Relaxed surfaces of FeCo (Pm-3m)

Miller indices refer to the conventional cell with roughly a = 2.8 Å. A slab's termination, or an adsorbate's site, needn't be the most stable one. Unless it was free, the lattice is the bulk crystal's, which may come from another functional.

A (110) slab with O added as an adsorbate (Co20Fe20O, net moment 91.7 μB), relaxed in RPBE with the first 24 atoms held:
41
Lattice="5.7479 4.0644 0 -5.7479 4.0644 0 0 0 22.2688" pbc="T T F"
Fe 0 0 5.801
Fe -2.874 4.064 5.801
Fe 0 4.064 5.801
Fe 2.874 4.064 5.801
Co -1.437 2.032 5.934
Co 1.437 2.032 5.934
Co -1.437 6.097 5.934
Co 1.437 6.097 5.934
Fe -2.874 2.032 7.844
Fe 0 2.032 7.844
Fe 2.874 2.032 7.844
Fe 0 6.097 7.844
Co -4.311 4.064 7.851
Co -1.437 4.064 7.851
Co 1.437 4.064 7.851
Co 4.311 4.064 7.851
Fe 0 0 9.884
Co -1.437 2.032 9.884
Co 1.437 2.032 9.884
Fe -2.874 4.064 9.884
Fe 0 4.064 9.884
Fe 2.874 4.064 9.884
Co -1.437 6.097 9.884
Co 1.437 6.097 9.884
Fe -2.883 2.04 11.929
Fe 0.009 2.024 11.929
Co -4.311 4.064 11.897
Co -1.43 4.064 11.909
Co 1.437 4.064 11.925
Co 4.304 4.064 11.909
Fe -2.883 6.088 11.929
Fe 0.009 6.105 11.929
Co -1.437 2.032 13.809
Co -1.437 6.097 13.809
Co 1.437 2.028 13.89
Fe 0.011 4.064 13.944
Fe 2.863 4.064 13.944
Co 1.437 6.101 13.89
Fe -2.771 4.064 14.001
Fe 5.645 4.064 14.001
O -4.311 4.064 15.058

A (110) slab with O added as an adsorbate (Co20Fe20O, net moment 91.5 μB), relaxed in RPBE with the first 24 atoms held:
41
Lattice="5.7479 4.0644 0 -5.7479 4.0644 0 0 0 22.2688" pbc="T T F"
Fe 0 0 5.801
Fe -2.874 4.064 5.801
Fe 0 4.064 5.801
Fe 2.874 4.064 5.801
Co -1.437 2.032 5.934
Co 1.437 2.032 5.934
Co -1.437 6.097 5.934
Co 1.437 6.097 5.934
Fe -2.874 2.032 7.844
Fe 0 2.032 7.844
Fe 2.874 2.032 7.844
Fe 0 6.097 7.844
Co -4.311 4.064 7.851
Co -1.437 4.064 7.851
Co 1.437 4.064 7.851
Co 4.311 4.064 7.851
Fe 0 0 9.884
Co -1.437 2.032 9.884
Co 1.437 2.032 9.884
Fe -2.874 4.064 9.884
Fe 0 4.064 9.884
Fe 2.874 4.064 9.884
Co -1.437 6.097 9.884
Co 1.437 6.097 9.884
Fe -0.002 2.025 11.912
Co -4.311 4.066 11.91
Co -1.443 4.065 11.917
Co 1.437 4.064 11.913
Co 4.317 4.065 11.917
Fe -2.872 6.089 11.912
Fe 0.009 6.099 11.935
Fe 2.865 6.099 11.935
Co -1.409 2.013 13.809
Co 1.437 2.091 13.813
Co -1.465 6.078 13.809
Fe -0.01 4.062 13.942
Fe 2.884 4.062 13.942
Co 1.437 6.026 13.891
Fe -2.838 4.049 14.04
Fe 5.712 4.049 14.04
O -4.311 3.491 15.091
